Relaxed structures: P4/nmm Ba2OTe(001) on P63/mmc MoTe2(0001)

5 cells of Ba2OTe(001) on 12 of MoTe2(0001), with [110] along [11-20]; the film is strained by +3.4% and −0.5% in the plane and −0.4% along its normal. The learned potential PET-MAD placed the film on the substrate, for up to three pairs of terminations. DFT then relaxed up to 6 Å on each side of the interface, with the rest of the substrate held and the rest of the film rigid, and the same atoms of each slab alone.

The strained slab of P4/nmm Ba2OTe(001) alone (40 Ba, 20 O and 20 Te atoms), relaxed in r2SCAN+rVV10:
80
Lattice="7.0916 0 0 -3.5458 18.4246 0 0 0 30.24" pbc="T T F"
Ba 4.639 0.311 6.907
Ba 1.093 3.996 6.907
Ba 4.639 7.681 6.907
Ba 1.093 11.366 6.907
Ba -2.452 15.05 6.907
Te 1.095 0.309 7.222
Te 4.641 3.994 7.222
Te 1.095 7.678 7.222
Te 4.641 11.363 7.222
Te 1.095 15.048 7.222
O 4.64 0.314 9.283
O 1.094 3.998 9.283
O 4.64 7.683 9.283
O 1.094 11.368 9.283
O -2.452 15.053 9.283
Ba 2.866 2.153 10.164
Ba 6.412 2.154 10.164
Ba -0.68 5.838 10.164
Ba 2.867 5.839 10.164
Ba -0.679 9.524 10.164
Ba 2.866 9.523 10.164
Ba -0.68 13.208 10.164
Ba 2.867 13.208 10.164
Ba -0.679 16.893 10.164
Ba 2.866 16.893 10.164
O 1.091 0.311 11.023
O 4.637 3.996 11.023
O 1.091 7.681 11.023
O 4.637 11.366 11.023
O 1.091 15.051 11.023
Te 4.64 0.311 13.109
Te 1.094 3.995 13.109
Te 4.64 7.68 13.109
Te 1.094 11.365 13.109
Te -2.452 15.05 13.109
Ba 1.092 0.311 13.458
Ba 4.638 3.996 13.458
Ba 1.092 7.681 13.458
Ba 4.638 11.366 13.458
Ba 1.092 15.051 13.458
Ba 4.635 0.311 16.779
Ba 1.089 3.996 16.779
Ba 4.635 7.681 16.779
Ba 1.089 11.366 16.779
Ba -2.457 15.051 16.779
Te 1.089 0.31 17.128
Te 4.635 3.995 17.128
Te 1.089 7.68 17.128
Te 4.635 11.365 17.128
Te 1.089 15.05 17.128
O 4.638 0.311 19.215
O 1.092 3.996 19.215
O 4.638 7.681 19.215
O 1.092 11.366 19.215
O -2.454 15.051 19.215
Ba 2.863 2.153 20.078
Ba 6.409 2.151 20.075
Ba -0.683 5.838 20.078
Ba 2.863 5.836 20.075
Ba -0.683 9.521 20.075
Ba 2.863 9.523 20.078
Ba -0.683 13.208 20.078
Ba 2.863 13.206 20.075
Ba -0.683 16.891 20.075
Ba 2.863 16.893 20.078
O 1.098 0.315 20.96
O 4.644 4 20.96
O 1.098 7.685 20.96
O 4.644 11.37 20.96
O 1.098 15.055 20.96
Te 4.645 0.31 23.014
Te 1.099 3.995 23.014
Te 4.645 7.68 23.014
Te 1.099 11.365 23.014
Te -2.447 15.05 23.014
Ba 1.098 0.312 23.333
Ba 4.643 3.997 23.333
Ba 1.098 7.682 23.333
Ba 4.643 11.367 23.333
Ba 1.098 15.052 23.333
